Relaxed surfaces of BiCu3Ni4O12 (Im-3)

Miller indices refer to the conventional cell with roughly a = 7.3 Å. A slab's termination, or an adsorbate's site, needn't be the most stable one. Unless it was free, the lattice is the bulk crystal's, which may come from another functional.

A (100) slab (6 Bi, 18 Cu, 24 Ni and 72 O atoms, net moment 27.4 μB), relaxed in r2SCAN with the first 40 atoms held:
120
Lattice="10.1826 0 0 0 10.1826 0 0 0 24.0051" pbc="T T F"
Cu 0 0 10.83
Bi 5.091 0 10.83
O 7.559 0.693 10.83
Cu 2.546 2.546 10.83
O 5.784 2.468 10.83
Cu 7.637 2.546 10.83
O 9.49 2.623 10.83
O 7.715 4.398 10.83
Bi 0 5.091 10.83
Cu 5.091 5.091 10.83
O 2.468 5.784 10.83
O 0.693 7.559 10.83
Cu 2.546 7.637 10.83
Cu 7.637 7.637 10.83
O 4.398 7.715 10.83
O 2.623 9.49 10.83
O 3.511 1.58 12.085
O 1.58 3.511 12.085
O 8.602 6.672 12.085
O 6.672 8.602 12.085
O 0.888 0.888 12.195
O 4.204 4.204 12.195
O 5.979 5.979 12.195
O 9.295 9.295 12.195
Ni 2.546 0 12.63
Ni 7.637 0 12.63
Ni 0 2.546 12.63
Ni 5.091 2.546 12.63
Ni 2.546 5.091 12.63
Ni 7.637 5.091 12.63
Ni 0 7.637 12.63
Ni 5.091 7.637 12.63
O 5.979 0.888 13.065
O 9.295 4.204 13.065
O 0.888 5.979 13.065
O 4.204 9.295 13.065
O 8.602 1.58 13.175
O 6.672 3.511 13.175
O 3.511 6.672 13.175
O 1.58 8.602 13.175
Bi 5.377 5.377 7.033
Bi 9.897 9.897 7.033
O 2.59 0.716 7.225
Cu 2.546 2.546 7.244
O 4.376 2.501 7.225
O 0.716 2.59 7.225
O 2.501 4.376 7.225
O 7.557 5.809 7.228
O 5.809 7.557 7.228
O 9.465 7.717 7.228
O 7.717 9.465 7.228
Cu 7.637 7.637 7.257
Cu 4.513 0.578 7.495
Cu 0.578 4.513 7.495
Cu 7.637 2.546 7.981
Cu 2.546 7.637 7.981
O 8.881 1.278 8.297
O 6.393 3.813 8.297
O 3.813 6.393 8.297
O 1.278 8.881 8.297
O 6.167 1.109 8.396
O 9.107 3.982 8.396
O 1.109 6.167 8.396
O 3.982 9.107 8.396
Ni 2.457 0.047 9.028
Ni 0.047 2.457 9.028
Ni 5.044 2.634 9.028
Ni 2.634 5.044 9.028
Ni 7.626 5.148 9.018
Ni 5.148 7.626 9.018
Ni 10.126 7.648 9.018
Ni 7.648 10.126 9.018
O 5.999 5.999 9.445
O 9.275 9.275 9.445
O 0.948 0.948 9.564
O 3.549 1.542 9.601
O 1.542 3.549 9.601
O 4.143 4.143 9.564
O 8.64 6.634 9.596
O 6.634 8.64 9.596
Cu 2.546 2.546 14.306
Cu 7.637 7.637 14.306
Cu 5.091 0 14.433
O 2.493 0.714 14.36
O 0.714 2.493 14.36
O 4.378 2.598 14.36
O 2.598 4.378 14.36
Cu 0 5.091 14.433
O 7.584 5.805 14.36
O 5.805 7.584 14.36
O 9.469 7.69 14.36
O 7.69 9.469 14.36
Cu 7.637 2.546 14.498
Cu 2.546 7.637 14.498
Bi 0 0 14.724
Bi 5.091 5.091 14.724
O 6.035 0.943 15.714
O 9.239 4.148 15.714
O 0.943 6.035 15.714
O 4.148 9.239 15.714
O 8.633 1.55 15.793
O 6.641 3.542 15.793
O 3.542 6.641 15.793
O 1.55 8.633 15.793
Ni 2.647 0.131 16.202
Ni 4.96 2.445 16.202
Ni 0.131 2.647 16.202
Ni 2.445 4.96 16.202
Ni 7.737 5.223 16.202
Ni 10.051 7.537 16.202
Ni 5.223 7.737 16.202
Ni 7.537 10.051 16.202
O 0.978 0.978 16.54
O 4.113 4.113 16.54
O 6.069 6.069 16.54
O 9.204 9.204 16.54
O 3.64 1.451 16.866
O 1.451 3.64 16.866
O 8.73 6.544 16.865
O 6.544 8.73 16.865

A (100) slab (6 Bi, 18 Cu, 24 Ni and 72 O atoms, net moment 27.4 μB), relaxed in r2SCAN with the first 56 atoms held:
120
Lattice="10.1826 0 0 0 10.1826 0 0 0 24.0051" pbc="T T F"
Bi 5.377 5.377 5.783
Bi 9.897 9.897 5.783
O 2.59 0.716 5.975
Cu 2.546 2.546 5.994
O 4.376 2.501 5.975
O 0.716 2.59 5.975
O 2.501 4.376 5.975
O 7.557 5.809 5.978
O 5.809 7.557 5.978
Cu 7.637 7.637 6.007
O 9.465 7.717 5.978
O 7.717 9.465 5.978
Cu 4.513 0.578 6.245
Cu 0.578 4.513 6.245
Cu 7.637 2.546 6.731
Cu 2.546 7.637 6.731
O 8.881 1.278 7.047
O 6.393 3.813 7.047
O 3.813 6.393 7.047
O 1.278 8.881 7.047
O 6.167 1.109 7.146
O 9.107 3.982 7.146
O 1.109 6.167 7.146
O 3.982 9.107 7.146
Ni 2.457 0.047 7.778
Ni 0.047 2.457 7.778
Ni 5.044 2.634 7.778
Ni 2.634 5.044 7.778
Ni 7.626 5.148 7.768
Ni 5.148 7.626 7.768
Ni 10.126 7.648 7.768
Ni 7.648 10.126 7.768
O 5.999 5.999 8.195
O 9.275 9.275 8.195
O 0.948 0.948 8.314
O 4.143 4.143 8.314
O 8.64 6.634 8.346
O 6.634 8.64 8.346
O 3.549 1.542 8.351
O 1.542 3.549 8.351
Cu 0 0 9.58
Bi 5.091 0 9.58
O 7.559 0.693 9.58
Cu 2.546 2.546 9.58
O 5.784 2.468 9.58
Cu 7.637 2.546 9.58
O 9.49 2.623 9.58
O 7.715 4.398 9.58
Bi 0 5.091 9.58
Cu 5.091 5.091 9.58
O 2.468 5.784 9.58
O 0.693 7.559 9.58
Cu 2.546 7.637 9.58
Cu 7.637 7.637 9.58
O 4.398 7.715 9.58
O 2.623 9.49 9.58
O 3.517 1.574 10.817
O 1.574 3.517 10.817
O 8.619 6.655 10.815
O 6.655 8.619 10.815
O 0.867 0.867 10.948
O 4.224 4.224 10.948
O 6.02 6.02 10.863
O 9.254 9.254 10.863
Ni 7.661 0.02 11.369
Ni 10.162 2.514 11.369
Ni 5.112 2.577 11.369
Ni 2.577 5.112 11.369
Ni 7.613 5.072 11.369
Ni 5.072 7.613 11.369
Ni 0.02 7.661 11.369
Ni 2.514 10.162 11.369
O 5.961 0.875 11.718
O 9.313 4.216 11.718
O 0.875 5.961 11.718
O 4.216 9.313 11.718
O 8.588 1.59 11.996
O 6.686 3.502 11.996
O 3.502 6.686 11.996
O 1.59 8.588 11.996
Cu 2.546 2.546 13.032
Cu 7.637 7.637 13.03
Cu 5.089 0.002 13.118
O 2.495 0.711 13.096
O 0.711 2.495 13.096
O 4.38 2.596 13.096
O 2.596 4.38 13.096
Cu 0.002 5.089 13.118
O 7.584 5.803 13.092
O 5.803 7.584 13.092
O 9.471 7.69 13.092
O 7.69 9.471 13.092
Cu 7.637 2.546 13.303
Cu 2.546 7.637 13.303
Bi 0.003 0.003 13.504
Bi 5.088 5.088 13.504
O 6.041 0.947 14.405
O 9.233 4.144 14.405
O 0.947 6.041 14.405
O 4.144 9.233 14.405
O 8.632 1.551 14.585
O 6.641 3.54 14.585
O 3.54 6.641 14.585
O 1.551 8.632 14.585
Ni 2.654 0.128 14.941
Ni 4.963 2.437 14.941
Ni 0.128 2.654 14.941
Ni 2.437 4.963 14.941
Ni 7.744 5.223 14.937
Ni 10.051 7.53 14.937
Ni 5.223 7.744 14.937
Ni 7.53 10.051 14.937
O 0.987 0.987 15.291
O 4.105 4.105 15.291
O 6.079 6.079 15.291
O 9.195 9.195 15.291
O 3.66 1.432 15.605
O 1.432 3.66 15.605
O 8.747 6.527 15.602
O 6.527 8.747 15.602

A (100) slab (6 Bi, 18 Cu, 24 Ni and 72 O atoms, net moment 27.4 μB), relaxed in r2SCAN with the first 64 atoms held:
120
Lattice="10.1826 0 0 0 10.1826 0 0 0 24.0051" pbc="T T F"
O 3.64 1.451 5.889
O 1.451 3.64 5.889
O 8.73 6.544 5.89
O 6.544 8.73 5.89
O 0.978 0.978 6.215
O 4.113 4.113 6.215
O 6.069 6.069 6.215
O 9.204 9.204 6.215
Ni 2.647 0.131 6.553
Ni 4.96 2.445 6.553
Ni 0.131 2.647 6.553
Ni 2.445 4.96 6.553
Ni 7.737 5.223 6.553
Ni 10.051 7.537 6.553
Ni 5.223 7.737 6.553
Ni 7.537 10.051 6.553
O 6.035 0.943 7.041
O 8.633 1.55 6.962
O 6.641 3.542 6.962
O 9.239 4.148 7.041
O 0.943 6.035 7.041
O 3.542 6.641 6.962
O 1.55 8.633 6.962
O 4.148 9.239 7.041
Bi 0 0 8.031
Bi 5.091 5.091 8.031
Cu 5.091 0 8.322
Cu 7.637 2.546 8.257
Cu 0 5.091 8.322
Cu 2.546 7.637 8.257
O 2.493 0.714 8.395
O 0.714 2.493 8.395
Cu 2.546 2.546 8.449
O 4.378 2.598 8.395
O 2.598 4.378 8.395
O 7.584 5.805 8.395
O 5.805 7.584 8.395
Cu 7.637 7.637 8.449
O 9.469 7.69 8.395
O 7.69 9.469 8.395
O 8.602 1.58 9.58
O 6.672 3.511 9.58
O 3.511 6.672 9.58
O 1.58 8.602 9.58
O 5.979 0.888 9.69
O 9.295 4.204 9.69
O 0.888 5.979 9.69
O 4.204 9.295 9.69
Ni 2.546 0 10.125
Ni 7.637 0 10.125
Ni 0 2.546 10.125
Ni 5.091 2.546 10.125
Ni 2.546 5.091 10.125
Ni 7.637 5.091 10.125
Ni 0 7.637 10.125
Ni 5.091 7.637 10.125
O 0.888 0.888 10.56
O 4.204 4.204 10.56
O 5.979 5.979 10.56
O 9.295 9.295 10.56
O 3.511 1.58 10.67
O 1.58 3.511 10.67
O 8.602 6.672 10.67
O 6.672 8.602 10.67
Bi 5.088 0.003 11.784
Bi 0.003 5.088 11.784
Cu -0.001 -0.001 11.898
O 7.551 0.688 11.932
Cu 2.546 2.546 11.923
O 5.786 2.476 11.926
Cu 7.637 2.546 11.869
O 9.488 2.615 11.926
O 7.723 4.403 11.932
Cu 5.092 5.092 11.898
O 2.476 5.786 11.926
O 0.688 7.551 11.932
Cu 2.546 7.637 11.869
Cu 7.637 7.637 11.929
O 4.403 7.723 11.932
O 2.615 9.488 11.926
O 3.55 1.541 13.144
O 1.541 3.55 13.144
O 0.945 0.945 13.178
O 4.147 4.147 13.178
O 8.642 6.632 13.153
O 6.632 8.642 13.153
O 6.002 6.002 13.293
O 9.272 9.272 13.293
Ni 2.462 0.044 13.712
Ni 0.044 2.462 13.712
Ni 5.048 2.63 13.712
Ni 2.63 5.048 13.712
Ni 7.635 5.146 13.725
Ni 5.146 7.635 13.725
Ni 10.128 7.639 13.725
Ni 7.639 10.128 13.725
O 6.178 1.12 14.364
O 8.879 1.277 14.441
O 6.395 3.814 14.441
O 9.096 3.971 14.364
O 1.12 6.178 14.364
O 3.814 6.395 14.441
O 1.277 8.879 14.441
O 3.971 9.096 14.364
Cu 7.637 2.546 14.769
Cu 2.546 7.637 14.769
Cu 4.517 0.575 15.233
Cu 0.575 4.517 15.233
O 2.59 0.716 15.505
Cu 2.546 2.546 15.48
O 4.376 2.502 15.505
O 0.716 2.59 15.505
O 2.502 4.376 15.505
O 7.557 5.809 15.505
O 5.809 7.557 15.505
Cu 7.637 7.637 15.471
O 9.465 7.717 15.505
O 7.717 9.465 15.505
Bi 5.374 5.374 15.696
Bi 9.9 9.9 15.696

A (100) slab with H added as an adsorbate (6 Bi, 18 Cu, 1 H, 24 Ni and 72 O atoms, net moment 25.2 μB), relaxed in r2SCAN with the first 56 atoms held:
121
Lattice="10.1826 0 0 0 10.1826 0 0 0 24.0051" pbc="T T F"
Bi 5.377 5.377 5.783
Bi 9.897 9.897 5.783
O 2.59 0.716 5.975
Cu 2.546 2.546 5.994
O 4.376 2.501 5.975
O 0.716 2.59 5.975
O 2.501 4.376 5.975
O 7.557 5.809 5.978
O 5.809 7.557 5.978
Cu 7.637 7.637 6.007
O 9.465 7.717 5.978
O 7.717 9.465 5.978
Cu 4.513 0.578 6.245
Cu 0.578 4.513 6.245
Cu 7.637 2.546 6.731
Cu 2.546 7.637 6.731
O 8.881 1.278 7.047
O 6.393 3.813 7.047
O 3.813 6.393 7.047
O 1.278 8.881 7.047
O 6.167 1.109 7.146
O 9.107 3.982 7.146
O 1.109 6.167 7.146
O 3.982 9.107 7.146
Ni 2.457 0.047 7.778
Ni 0.047 2.457 7.778
Ni 5.044 2.634 7.778
Ni 2.634 5.044 7.778
Ni 7.626 5.148 7.768
Ni 5.148 7.626 7.768
Ni 10.126 7.648 7.768
Ni 7.648 10.126 7.768
O 5.999 5.999 8.195
O 9.275 9.275 8.195
O 0.948 0.948 8.314
O 4.143 4.143 8.314
O 8.64 6.634 8.346
O 6.634 8.64 8.346
O 3.549 1.542 8.351
O 1.542 3.549 8.351
Cu 0 0 9.58
Bi 5.091 0 9.58
O 7.559 0.693 9.58
Cu 2.546 2.546 9.58
O 5.784 2.468 9.58
Cu 7.637 2.546 9.58
O 9.49 2.623 9.58
O 7.715 4.398 9.58
Bi 0 5.091 9.58
Cu 5.091 5.091 9.58
O 2.468 5.784 9.58
O 0.693 7.559 9.58
Cu 2.546 7.637 9.58
Cu 7.637 7.637 9.58
O 4.398 7.715 9.58
O 2.623 9.49 9.58
O 3.516 1.575 10.819
O 1.575 3.517 10.818
O 8.62 6.654 10.815
O 6.654 8.62 10.815
O 0.865 0.87 10.944
O 4.221 4.226 10.944
O 6.019 6.021 10.863
O 9.253 9.255 10.863
Ni 7.657 0.021 11.37
Ni 10.16 2.512 11.37
Ni 5.108 2.581 11.368
Ni 2.579 5.114 11.37
Ni 7.617 5.073 11.369
Ni 5.071 7.617 11.37
Ni 0.018 7.657 11.369
Ni 2.511 10.166 11.368
O 5.959 0.879 11.721
O 9.315 4.214 11.724
O 0.878 5.959 11.724
O 4.213 9.315 11.721
O 8.581 1.593 11.989
O 6.682 3.506 11.992
O 3.498 6.693 11.989
O 1.585 8.592 11.992
Cu 2.538 2.553 13.033
Cu 7.634 7.64 13.032
Cu 5.079 0.012 13.123
O 2.48 0.713 13.091
O 0.704 2.505 13.096
O 4.378 2.612 13.091
O 2.586 4.387 13.096
Cu 0.017 5.075 13.132
O 7.585 5.805 13.095
O 5.8 7.592 13.096
O 9.469 7.689 13.095
O 7.682 9.474 13.096
Cu 7.63 2.548 13.295
Cu 2.543 7.644 13.295
Bi 5.118 5.095 13.497
Bi 10.179 10.156 13.497
O 6.004 0.959 14.419
O 9.252 4.139 14.427
O 0.952 6.022 14.427
O 4.132 9.27 14.419
O 8.61 1.556 14.579
O 6.647 3.543 14.577
O 3.535 6.664 14.579
O 1.548 8.627 14.577
Ni 2.643 0.137 14.916
Ni 4.955 2.449 14.916
Ni 0.074 2.601 14.921
Ni 2.49 5.018 14.921
Ni 7.753 5.22 14.943
Ni 10.054 7.52 14.943
Ni 5.22 7.756 14.943
Ni 7.518 10.054 14.943
O 0.958 0.97 15.295
O 4.121 4.133 15.295
O 6.09 6.084 15.291
O 9.19 9.184 15.291
O 3.523 1.568 15.563
O 1.535 3.557 15.641
O 8.758 6.516 15.614
O 6.508 8.766 15.617
H 2.227 2.865 15.799

A (100) slab with H added as an adsorbate (6 Bi, 18 Cu, 1 H, 24 Ni and 72 O atoms, net moment 25.2 μB), relaxed in r2SCAN with the first 56 atoms held:
121
Lattice="10.1826 0 0 0 10.1826 0 0 0 24.0051" pbc="T T F"
Bi 5.377 5.377 5.783
Bi 9.897 9.897 5.783
O 2.59 0.716 5.975
Cu 2.546 2.546 5.994
O 4.376 2.501 5.975
O 0.716 2.59 5.975
O 2.501 4.376 5.975
O 7.557 5.809 5.978
O 5.809 7.557 5.978
Cu 7.637 7.637 6.007
O 9.465 7.717 5.978
O 7.717 9.465 5.978
Cu 4.513 0.578 6.245
Cu 0.578 4.513 6.245
Cu 7.637 2.546 6.731
Cu 2.546 7.637 6.731
O 8.881 1.278 7.047
O 6.393 3.813 7.047
O 3.813 6.393 7.047
O 1.278 8.881 7.047
O 6.167 1.109 7.146
O 9.107 3.982 7.146
O 1.109 6.167 7.146
O 3.982 9.107 7.146
Ni 2.457 0.047 7.778
Ni 0.047 2.457 7.778
Ni 5.044 2.634 7.778
Ni 2.634 5.044 7.778
Ni 7.626 5.148 7.768
Ni 5.148 7.626 7.768
Ni 10.126 7.648 7.768
Ni 7.648 10.126 7.768
O 5.999 5.999 8.195
O 9.275 9.275 8.195
O 0.948 0.948 8.314
O 4.143 4.143 8.314
O 8.64 6.634 8.346
O 6.634 8.64 8.346
O 3.549 1.542 8.351
O 1.542 3.549 8.351
Cu 0 0 9.58
Bi 5.091 0 9.58
O 7.559 0.693 9.58
Cu 2.546 2.546 9.58
O 5.784 2.468 9.58
Cu 7.637 2.546 9.58
O 9.49 2.623 9.58
O 7.715 4.398 9.58
Bi 0 5.091 9.58
Cu 5.091 5.091 9.58
O 2.468 5.784 9.58
O 0.693 7.559 9.58
Cu 2.546 7.637 9.58
Cu 7.637 7.637 9.58
O 4.398 7.715 9.58
O 2.623 9.49 9.58
O 3.516 1.575 10.817
O 1.575 3.516 10.817
O 8.621 6.653 10.814
O 6.653 8.621 10.814
O 0.869 0.869 10.94
O 4.222 4.222 10.94
O 6.019 6.019 10.869
O 9.255 9.255 10.869
Ni 7.652 0.02 11.37
Ni 10.162 2.509 11.368
Ni 5.112 2.582 11.368
Ni 2.582 5.112 11.368
Ni 7.622 5.072 11.37
Ni 5.072 7.622 11.37
Ni 0.02 7.652 11.37
Ni 2.509 10.162 11.368
O 5.957 0.881 11.728
O 9.317 4.21 11.728
O 0.881 5.957 11.728
O 4.21 9.317 11.728
O 8.585 1.587 11.992
O 6.689 3.504 11.992
O 3.504 6.689 11.992
O 1.587 8.585 11.992
Cu 2.546 2.546 13.014
Cu 7.637 7.637 13.038
Cu 5.066 0.025 13.137
O 2.489 0.709 13.084
O 0.709 2.489 13.084
O 4.383 2.603 13.084
O 2.603 4.383 13.084
Cu 0.025 5.066 13.137
O 7.591 5.801 13.098
O 5.801 7.591 13.098
O 9.473 7.682 13.098
O 7.682 9.473 13.098
Cu 7.637 2.546 13.298
Cu 2.546 7.637 13.298
Bi 5.127 5.127 13.483
Bi 10.147 10.147 13.483
O 5.987 0.966 14.441
O 9.287 4.125 14.441
O 0.966 5.987 14.441
O 4.125 9.287 14.441
O 8.613 1.549 14.579
O 6.661 3.542 14.579
O 3.542 6.661 14.579
O 1.549 8.613 14.579
Ni 2.598 0.131 14.92
Ni 4.96 2.494 14.92
Ni 0.131 2.598 14.92
Ni 2.494 4.96 14.92
Ni 7.765 5.211 14.947
Ni 10.063 7.509 14.947
Ni 5.211 7.765 14.947
Ni 7.509 10.063 14.947
O 0.94 0.94 15.298
O 4.152 4.152 15.298
O 6.092 6.092 15.285
O 9.182 9.182 15.285
O 3.418 1.674 15.549
O 1.674 3.418 15.549
H 2.546 2.546 15.606
O 8.773 6.501 15.621
O 6.501 8.773 15.621
